Relaxed point defects in SnGe2O6 (P42/mnm)

Each is one defect in a periodic cell, named by the atoms that it adds and removes. Nearby atoms may have rearranged, and its site needn't be the most stable one. Unless it was free, the lattice is the bulk crystal's, which may come from another functional.

One interstitial F atom (FGe20O60Sn10, charge -1), loosely relaxed in r2SCAN:
91
Lattice="0 4.5331 8.9303 9.0663 -4.5331 0 4.5331 9.0663 0" pbc="T T T"
Sn 0.123 0.042 0.005
Sn 4.431 -0.01 0.002
Sn 4.543 4.551 0
F 2.268 0.011 0.125
Ge 6.81 -2.248 1.482
Ge 2.255 2.319 1.484
Ge 6.799 2.259 1.479
Ge 11.353 2.309 1.48
Ge 6.828 6.783 1.479
O 5.455 -0.88 1.572
O 10.018 -0.815 1.631
O 8.163 0.925 1.558
O 3.74 1.062 1.624
O 5.452 3.633 1.581
O 9.987 3.636 1.552
O 8.137 5.383 1.626
O 12.701 5.449 1.575
O 3.629 5.465 1.581
O 5.34 8.032 1.632
O 7.708 7.757 2.849
O 7.724 -1.333 2.881
O 1.379 1.343 2.858
O 5.939 1.355 2.91
O 10.413 1.407 2.894
O 3.169 3.224 2.901
O 7.734 3.161 2.893
O 5.917 5.87 2.897
O 10.432 5.896 2.877
O 3.141 7.748 2.912
Ge 4.563 0.042 2.964
Ge 9.07 0.051 2.98
Ge 4.542 4.55 2.976
Ge 9.084 4.511 2.972
Ge 4.521 9.061 2.97
O 8.25 5.379 4.45
Sn 6.813 6.823 4.444
Sn 11.344 6.811 4.45
O 9.899 8.245 4.447
O 3.721 0.839 4.461
O 8.254 0.85 4.478
Sn 2.274 2.278 4.456
Sn 6.815 2.292 4.475
Sn 11.33 2.273 4.475
O 0.834 3.723 4.463
O 5.362 3.713 4.467
O 9.898 3.726 4.474
O 3.719 5.384 4.464
O 12.797 5.389 4.459
O 5.36 8.245 4.463
Ge 9.068 4.595 5.948
Ge 9.083 9.047 5.942
Ge 9.064 -0.004 5.963
O 5.895 1.367 6.043
O 3.191 3.195 6.045
Ge 4.556 4.561 5.958
O 5.913 5.898 6.021
O 10.42 5.946 6.028
O 3.179 7.746 6.029
O 7.734 7.688 6.023
O 12.237 7.734 6.023
Ge 4.543 9.08 5.952
O 5.905 10.418 6.021
O 10.423 1.365 6.062
O 7.727 3.201 6.05
O 0.882 3.56 7.314
O 10.021 3.735 7.292
O 3.666 5.529 7.314
O 5.458 8.172 7.346
O 8.129 9.901 7.288
O 3.631 9.995 7.345
O 8.162 0.904 7.356
Ge 6.81 2.281 7.443
O 5.457 3.658 7.352
O 8.16 5.464 7.367
Ge 6.798 6.793 7.444
Ge 11.351 6.84 7.446
Ge 2.247 6.859 7.437
O 9.99 8.173 7.363
Ge 6.84 11.309 7.427
O 7.624 3.121 8.927
Sn 9.103 4.515 8.928
O 5.955 5.97 8.924
O 10.532 5.988 8.928
O 1.125 6.417 8.915
O 3.131 7.626 8.924
O 7.62 7.644 8.927
O 12.196 7.663 8.924
Sn 9.046 9.119 8.925
O 5.961 10.538 8.92
O 10.53 10.508 8.927
O 7.964 11.751 8.91

One interstitial F atom (FGe20O60Sn10, charge +1), loosely relaxed in r2SCAN:
91
Lattice="0 4.5331 8.9303 9.0663 -4.5331 0 4.5331 9.0663 0" pbc="T T T"
O 12.201 3.153 0.007
Sn 9.145 4.527 0.007
Ge 6.835 -2.01 1.356
F 12.998 5.53 1.443
O 8.189 0.903 1.546
Ge 6.802 2.238 1.453
Ge 2.306 2.269 1.467
Ge 11.389 2.291 1.484
Ge 6.856 6.758 1.482
O 5.421 -0.909 1.556
O 10.027 -0.907 1.553
O 3.624 0.889 1.566
O 5.477 3.618 1.56
O 9.954 3.573 1.607
O 8.14 5.374 1.557
O 3.659 5.458 1.565
O 5.514 8.152 1.573
O 11.135 5.619 2.438
O 7.757 -1.305 2.847
Ge 9.128 0.032 2.95
O 5.889 1.326 2.854
O 1.382 1.352 2.882
O 10.488 1.369 2.874
O 7.678 3.091 2.875
O 3.219 3.167 2.866
O 5.909 5.889 2.875
O 7.748 7.682 2.893
O 3.254 7.768 2.858
Ge 4.531 0.002 2.984
Ge 8.935 4.394 3.006
Ge 4.564 4.529 2.959
Ge 4.687 8.999 3.028
O 9.957 5.967 3.226
O 8.272 0.831 4.436
O 0.872 3.718 4.433
O 5.396 3.702 4.447
O 3.743 5.359 4.447
O 12.847 5.359 4.442
Sn 2.329 6.821 4.45
O 3.721 0.81 4.466
Sn 6.779 2.215 4.46
Sn 2.309 2.282 4.454
O 9.895 3.658 4.459
O 8.104 5.197 4.511
Sn 6.839 6.753 4.471
Sn 11.426 6.827 4.463
O 5.432 8.212 4.501
O 9.967 8.272 4.455
Ge 9.12 0.03 5.913
Ge 4.581 4.525 5.94
Ge 9.097 4.508 5.948
O 5.905 1.327 6.041
O 10.463 1.373 6.014
O 3.262 3.141 6.025
O 7.754 3.113 6.028
O 10.466 5.892 6.018
O 3.231 7.729 6.026
O 7.773 7.679 6.025
O 12.315 7.72 6.036
Ge 9.097 9.037 5.951
Ge 4.585 9.074 5.969
O 5.942 10.405 6.021
O 5.894 5.904 6.054
O 1.019 3.596 7.256
O 5.491 3.629 7.344
O 10.036 3.632 7.338
O 3.629 5.436 7.315
O 8.194 5.432 7.335
O 3.664 9.996 7.348
O 8.227 0.88 7.352
Ge 6.848 2.242 7.394
Ge 2.307 6.808 7.413
Ge 6.844 6.796 7.43
Ge 11.38 6.812 7.418
O 10.032 8.15 7.35
O 5.5 8.167 7.354
O 8.19 9.934 7.36
Ge 6.878 11.287 7.414
Sn 0.17 4.426 8.835
O 3.136 3.069 8.92
O 7.726 3.13 8.855
Sn 4.521 4.552 8.89
Sn 9.159 4.584 8.905
O 1.494 5.96 8.902
O 5.99 5.957 8.909
O 10.579 6.007 8.92
O 3.138 7.62 8.91
O 7.674 7.604 8.918
Sn 4.57 9.067 8.923
O 5.979 10.538 8.911
O 10.568 10.55 8.883

One interstitial F atom (FGe20O60Sn10, atomic moments summing to 0.9 μB), loosely relaxed in r2SCAN:
91
Lattice="0 4.5331 8.9303 9.0663 -4.5331 0 4.5331 9.0663 0" pbc="T T T"
F 2.283 0.007 0.034
Sn 4.532 0.046 0
Ge 6.809 -2.249 1.484
Ge 2.28 2.328 1.511
Ge 6.813 2.282 1.492
Ge 11.341 2.283 1.49
Ge 6.802 6.768 1.511
O 5.463 -0.875 1.573
O 10.001 -0.855 1.595
O 8.159 0.928 1.572
O 3.722 1.038 1.611
O 5.456 3.641 1.579
O 9.991 3.634 1.571
O 8.147 5.416 1.594
O 12.689 5.443 1.574
O 3.631 5.46 1.578
O 5.364 8.065 1.612
O 7.725 -1.342 2.881
O 1.38 1.35 2.862
O 5.929 1.369 2.904
O 10.416 1.376 2.889
O 3.175 3.227 2.907
O 7.732 3.185 2.893
O 5.911 5.876 2.91
O 10.423 5.905 2.877
O 3.155 7.729 2.903
O 7.708 7.753 2.854
Ge 4.562 0.04 2.97
Ge 9.066 0.026 2.977
Ge 9.083 4.532 2.974
Ge 4.544 4.552 2.981
Ge 4.523 9.064 2.972
O 3.721 0.847 4.464
O 8.252 0.845 4.473
Sn 2.274 2.281 4.46
Sn 6.817 2.291 4.471
Sn 11.324 2.265 4.466
O 0.831 3.717 4.461
O 5.363 3.715 4.469
O 9.897 3.72 4.471
O 3.718 5.382 4.466
O 8.253 5.382 4.454
O 12.788 5.384 4.456
Sn 6.825 6.834 4.457
Sn 11.337 6.81 4.453
O 5.366 8.252 4.46
O 9.899 8.253 4.452
Ge 9.069 4.57 5.95
Ge 4.538 9.079 5.946
Ge 9.086 9.073 5.948
Ge 9.059 -0.004 5.955
O 5.893 1.377 6.045
O 7.729 3.194 6.049
Ge 4.559 4.565 5.953
O 5.923 5.907 6.025
O 10.421 5.916 6.032
O 3.176 7.749 6.017
O 7.735 7.722 6.034
O 12.233 7.724 6.025
O 5.902 10.411 6.019
O 10.433 1.355 6.065
O 3.178 3.205 6.057
O 0.856 3.552 7.319
O 10.005 3.686 7.331
O 3.698 5.546 7.318
O 5.456 8.174 7.347
O 8.148 9.95 7.33
O 3.627 9.987 7.348
O 8.153 0.905 7.353
Ge 6.809 2.282 7.442
O 5.463 3.659 7.352
O 8.162 5.466 7.354
Ge 6.812 6.816 7.436
Ge 11.34 6.815 7.435
Ge 2.278 6.861 7.415
O 9.994 8.172 7.351
Ge 6.807 11.304 7.41
O 7.641 3.106 8.928
Sn 0.022 4.522 8.929
Sn 9.075 4.549 8.929
O 5.992 5.996 8.928
O 10.514 5.987 8.928
O 1.213 6.264 8.925
O 3.117 7.623 8.927
O 7.635 7.647 8.929
O 12.162 7.636 8.926
Sn 4.543 9.081 8.929
Sn 9.078 9.081 8.928
O 5.969 10.543 8.926
O 10.508 10.527 8.928
O 7.879 11.892 8.924
